Relaxed structures from a DFT study of these cases:
- butanoic acid adsorbed on methylated amorphous SiO2 (a model of SiOCH), with 2.8 Si-CH3 and 1.4 OH per nm²
- the reaction OH* + nPrCOOH → C4H7O2* + H2O (nPrCOOH = butanoic acid) on methylated amorphous SiO2 (a model of SiOCH), with 2.8 Si-CH3 and 1.4 OH per nm²
- the reaction nPrCOOH → C4H7O2* + H* (by O-H scission, opening one of the surface's Si-O bonds; nPrCOOH = butanoic acid) on methylated amorphous SiO2 (a model of SiOCH), with 2.8 Si-CH3 and 1.4 OH per nm²

They can include metastable forms and reference structures, such as a clean host or a free molecule. Learned potentials proposed many of the starting structures, and made any amorphous part.

A slab (C8H26O57Si29), relaxed in r2SCAN+rVV10 with the first 34 atoms held:
120
Lattice="12.0481 0 0 -0.1842 12.0409 0 0 0 32.5" pbc="T T F"
H 6.495 8.504 6
H 1.397 2.37 6.221
H 5.891 4.253 6.189
H 11.44 11.547 6.236
O 0.269 11.59 6.618
O 0.771 2.226 6.933
O 8.161 3.645 7.092
H 10.634 4.226 7.212
Si 6.606 3.958 7.436
Si 6.571 8.685 7.449
Si 0.771 0.764 7.654
O 7.192 10.182 7.744
H 2.94 4.14 7.884
Si 9.444 3.98 8.027
O 5.941 2.668 8.148
O 7.549 7.546 8.092
O 5.076 8.57 8.086
O 2.237 0.405 8.21
O 6.488 5.182 8.481
O 9.145 0.083 8.704
O 11.695 0.874 8.784
O 9.067 5.368 8.81
O 3.884 10.753 8.875
O 9.703 2.679 8.951
Si 7.654 6.183 8.968
Si 7.948 10.878 9
Si 3.326 0.06 9.346
Si 10.2 1.178 9.301
Si 4.285 9.267 9.312
O 8.806 9.659 9.647
O 2.968 8.441 9.835
O 6.863 11.426 10.101
O 5.329 9.28 10.562
O 2.308 11.819 10.685
Si 3.019 4.299 9.331
O 3.014 5.893 9.471
O 4.472 1.164 9.66
Si 5.366 2.513 9.668
O 4.388 3.747 9.99
O 1.81 3.593 10.153
O 7.304 6.461 10.514
Si 2.848 7.024 10.583
O 6.534 2.617 10.81
O 10.322 1.089 10.902
Si 9.202 9.484 11.216
O 1.404 6.784 11.287
O 11.728 3.264 11.53
O 10.673 10.03 11.508
O 4.132 7.034 11.588
Si 1.301 3.309 11.666
O 9.022 7.966 11.713
Si 7.09 11.471 11.715
Si 10.462 2.347 11.908
O 9.035 3.165 11.856
Si 7.679 7.089 11.947
Si 4.973 8.401 11.921
Si 7.579 2.412 12.034
Si 1.999 0.282 12.135
O 7.945 0.847 12.071
O 8.161 10.344 12.096
O 1.96 1.922 12.223
O 0.302 11.836 12.321
O 6.414 7.958 12.515
O 1.677 4.567 12.65
O 5.857 11.295 12.744
Si 1.144 6.117 12.751
Si 11.433 10.615 12.813
O 4.005 9.25 12.886
O 8.013 5.955 13.023
O 2.746 11.593 13.235
O 0.268 9.363 13.316
O 10.744 1.838 13.405
O 11.682 6.117 13.353
O 7.075 2.767 13.535
O 1.913 7.16 13.741
H 9.216 3.893 13.756
O 10.353 11.262 13.87
Si 3.351 10.273 13.968
Si 1.134 8.475 14.362
Si 5.949 11.271 14.41
Si 10.282 0.714 14.465
O 9.148 4.277 14.64
Si 8.489 5.775 14.57
H 7.044 9.14 14.691
H 8.262 10.403 14.727
O 6.215 0.752 14.937
O 8.77 1.042 14.878
Si 7.362 1.892 14.918
Si 11.29 6.478 14.933
O 2.302 9.445 14.888
O 9.699 6.806 14.96
C 7.256 10.149 15.046
O 4.518 10.746 14.957
H 1.712 2.911 15.146
H 2.852 1.589 15.331
O 0.735 11.769 15.317
H 6.194 5.503 15.36
O 0.055 7.84 15.39
H 11.419 4.156 15.744
C 7.064 6.073 15.69
H 6.8 7.132 15.652
O 11.188 1.005 15.822
C 0.449 0.659 15.923
C 2.265 2.324 15.887
H 3.836 3.8 16.022
H 0.866 5.066 16.06
C 11.822 5.119 16.055
H 7.219 10.144 16.138
C 7.21 2.807 16.5
H 6.312 3.423 16.526
C 3.186 3.23 16.689
H 8.076 3.427 16.713
H 7.278 5.822 16.729
C 1.264 1.575 16.784
H 11.5 5.318 17.08
H 7.114 2.054 17.286
H 0.624 2.274 17.323
H 2.621 3.943 17.295
H 3.818 2.647 17.362
H 1.816 0.963 17.502

A slab (C8H26O57Si29), relaxed in r2SCAN+rVV10 with the first 34 atoms held:
120
Lattice="12.0481 0 0 -0.1842 12.0409 0 0 0 32.5" pbc="T T F"
H 6.495 8.504 6
H 1.397 2.37 6.221
H 5.891 4.253 6.189
H 11.44 11.547 6.236
O 0.269 11.59 6.618
O 0.771 2.226 6.933
O 8.161 3.645 7.092
H 10.634 4.226 7.212
Si 6.606 3.958 7.436
Si 6.571 8.685 7.449
Si 0.771 0.764 7.654
O 7.192 10.182 7.744
H 2.94 4.14 7.884
Si 9.444 3.98 8.027
O 5.941 2.668 8.148
O 7.549 7.546 8.092
O 5.076 8.57 8.086
O 2.237 0.405 8.21
O 6.488 5.182 8.481
O 9.145 0.083 8.704
O 11.695 0.874 8.784
O 9.067 5.368 8.81
O 3.884 10.753 8.875
O 9.703 2.679 8.951
Si 7.654 6.183 8.968
Si 7.948 10.878 9
Si 3.326 0.06 9.346
Si 10.2 1.178 9.301
Si 4.285 9.267 9.312
O 8.806 9.659 9.647
O 2.968 8.441 9.835
O 6.863 11.426 10.101
O 5.329 9.28 10.562
O 2.308 11.819 10.685
Si 3.016 4.296 9.332
O 3.009 5.891 9.469
O 4.474 1.164 9.66
Si 5.366 2.514 9.668
O 4.386 3.746 9.991
O 1.808 3.59 10.156
O 7.306 6.456 10.517
Si 2.849 7.023 10.579
O 6.54 2.624 10.804
O 10.323 1.09 10.904
Si 9.199 9.479 11.215
O 1.407 6.788 11.288
O 11.732 3.261 11.548
O 10.674 10.019 11.5
O 4.136 7.031 11.58
Si 1.306 3.307 11.672
O 9.017 7.963 11.716
Si 7.088 11.467 11.715
Si 10.47 2.336 11.924
O 9.042 3.155 11.877
Si 4.971 8.399 11.92
Si 7.578 2.41 12.031
Si 7.675 7.087 11.951
Si 1.998 0.281 12.135
O 7.937 0.845 12.065
O 8.165 10.345 12.096
O 1.961 1.92 12.226
O 0.301 11.821 12.29
O 6.411 7.958 12.516
O 1.69 4.57 12.647
O 5.858 11.281 12.745
Si 1.157 6.117 12.751
Si 11.438 10.608 12.797
O 3.997 9.237 12.891
O 8.008 5.96 13.035
O 2.754 11.587 13.222
O 0.267 9.358 13.315
O 10.762 1.818 13.42
O 11.695 6.116 13.354
O 7.061 2.763 13.529
H 9.201 3.888 13.734
O 1.925 7.165 13.741
O 10.375 11.241 13.88
Si 3.348 10.274 13.964
Si 1.136 8.473 14.36
Si 5.945 11.261 14.411
Si 10.276 0.692 14.465
O 9.156 4.266 14.623
Si 8.501 5.766 14.576
H 7.02 9.126 14.724
H 8.255 10.374 14.708
O 8.75 1.015 14.832
O 6.203 0.743 14.934
Si 7.354 1.879 14.903
Si 11.308 6.465 14.935
O 2.28 9.472 14.892
O 9.717 6.789 14.967
O 4.516 10.732 14.959
C 7.252 10.141 15.051
O 0.98 0.091 15.172
H 2.836 1.898 15.42
H 6.218 5.496 15.424
O 0.067 7.831 15.394
C 7.101 6.06 15.728
H 6.842 7.121 15.709
H 11.396 4.148 15.752
O 11.083 0.933 15.897
C 0.355 0.667 16.028
H 0.886 5.001 16.005
C 11.846 5.096 16.045
H 7.235 10.161 16.144
H 4.207 1.959 16.515
C 3.123 2.059 16.461
C 7.228 2.788 16.491
H 6.342 3.421 16.523
H 2.859 3.084 16.735
H 8.106 3.392 16.701
H 7.349 5.799 16.757
H 2.748 0.041 17.111
H 11.571 5.31 17.081
C 0.922 1.142 17.332
H 7.123 2.034 17.275
C 2.441 1.054 17.382
H 0.564 2.163 17.502
H 0.453 0.533 18.113
H 2.762 1.221 18.414

A slab (C8H28O58Si29), relaxed in r2SCAN+rVV10 with the first 34 atoms held:
123
Lattice="12.0481 0 0 -0.1842 12.0409 0 0 0 32.5" pbc="T T F"
H 6.495 8.504 6
H 1.397 2.37 6.221
H 5.891 4.253 6.189
H 11.44 11.547 6.236
O 0.269 11.59 6.618
O 0.771 2.226 6.933
O 8.161 3.645 7.092
H 10.634 4.226 7.212
Si 6.606 3.958 7.436
Si 6.571 8.685 7.449
Si 0.771 0.764 7.654
O 7.192 10.182 7.744
H 2.94 4.14 7.884
Si 9.444 3.98 8.027
O 5.941 2.668 8.148
O 7.549 7.546 8.092
O 5.076 8.57 8.086
O 2.237 0.405 8.21
O 6.488 5.182 8.481
O 9.145 0.083 8.704
O 11.695 0.874 8.784
O 9.067 5.368 8.81
O 3.884 10.753 8.875
O 9.703 2.679 8.951
Si 7.654 6.183 8.968
Si 7.948 10.878 9
Si 3.326 0.06 9.346
Si 10.2 1.178 9.301
Si 4.285 9.267 9.312
O 8.806 9.659 9.647
O 2.968 8.441 9.835
O 6.863 11.426 10.101
O 5.329 9.28 10.562
O 2.308 11.819 10.685
Si 3.004 4.32 9.3
O 3.045 5.916 9.395
O 4.456 1.167 9.649
Si 5.325 2.524 9.642
O 1.749 3.617 10.046
O 4.341 3.744 9.99
O 7.316 6.438 10.53
Si 2.953 6.997 10.561
O 6.492 2.631 10.747
O 10.328 1.169 10.923
Si 9.167 9.492 11.245
O 11.704 3.361 11.448
O 1.63 6.595 11.401
Si 1.271 3.256 11.538
O 4.263 7.03 11.511
O 8.948 3.28 11.642
O 9.015 7.965 11.694
O 10.619 10.003 11.734
Si 7.076 11.538 11.71
Si 10.381 2.523 11.837
Si 5.012 8.415 11.935
Si 7.539 2.509 11.957
Si 7.681 7.083 11.964
Si 1.926 0.242 12.101
O 7.897 0.934 12.081
O 1.872 1.861 12.107
O 8.112 10.373 12.085
O 0.221 11.851 12.342
O 6.46 8.012 12.524
O 1.923 4.314 12.607
O 5.814 11.359 12.704
O 3.994 9.228 12.905
Si 1.365 6.735 12.986
Si 11.11 10.936 12.96
O 8.04 6.004 13.091
O 0.969 8.317 13.059
O 2.681 11.604 13.219
O 10.543 2.292 13.436
O 6.986 2.973 13.401
H 2.194 3.858 13.409
O 9.916 11.809 13.608
O 0.163 5.961 13.755
O 2.731 6.664 13.898
Si 3.336 10.299 13.941
H 9.603 3.947 14.223
O 4.789 5.937 14.274
O 11.699 10.179 14.271
C 3.607 5.802 14.447
Si 5.897 11.433 14.366
Si 10.064 1.133 14.476
Si 0.762 9.034 14.49
Si 8.629 5.947 14.609
O 9.957 6.906 14.715
H 7.107 9.39 14.718
O 6.085 0.945 14.799
Si 7.125 2.194 14.845
H 8.25 10.726 14.766
O 9.101 4.41 14.905
O 2.195 9.653 14.904
O 4.499 10.818 14.914
O 8.602 1.509 15.011
Si 11.483 6.544 15.119
C 7.254 10.415 15.064
H 3.548 3.81 15.161
H 1.966 4.638 15.254
C 3.045 4.759 15.382
O 0.219 7.933 15.542
O 11.09 1.07 15.728
H 6.446 6.159 15.728
H 11.612 0.27 15.819
C 7.458 6.516 15.901
H 7.437 7.606 15.907
H 5.933 3.995 15.955
H 11.471 4.336 16.223
H 7.184 10.425 16.155
C 6.638 3.228 16.278
C 11.62 5.372 16.53
H 7.493 3.721 16.733
C 3.342 5.137 16.841
H 4.404 5.379 16.929
H 7.797 6.189 16.887
H 6.15 2.598 17.024
H 0.546 5.467 17.01
H 2.793 6.05 17.091
H 10.861 5.603 17.281
H 3.57 3.115 17.573
H 1.927 3.736 17.715
C 2.982 4.008 17.795
H 3.178 4.292 18.829
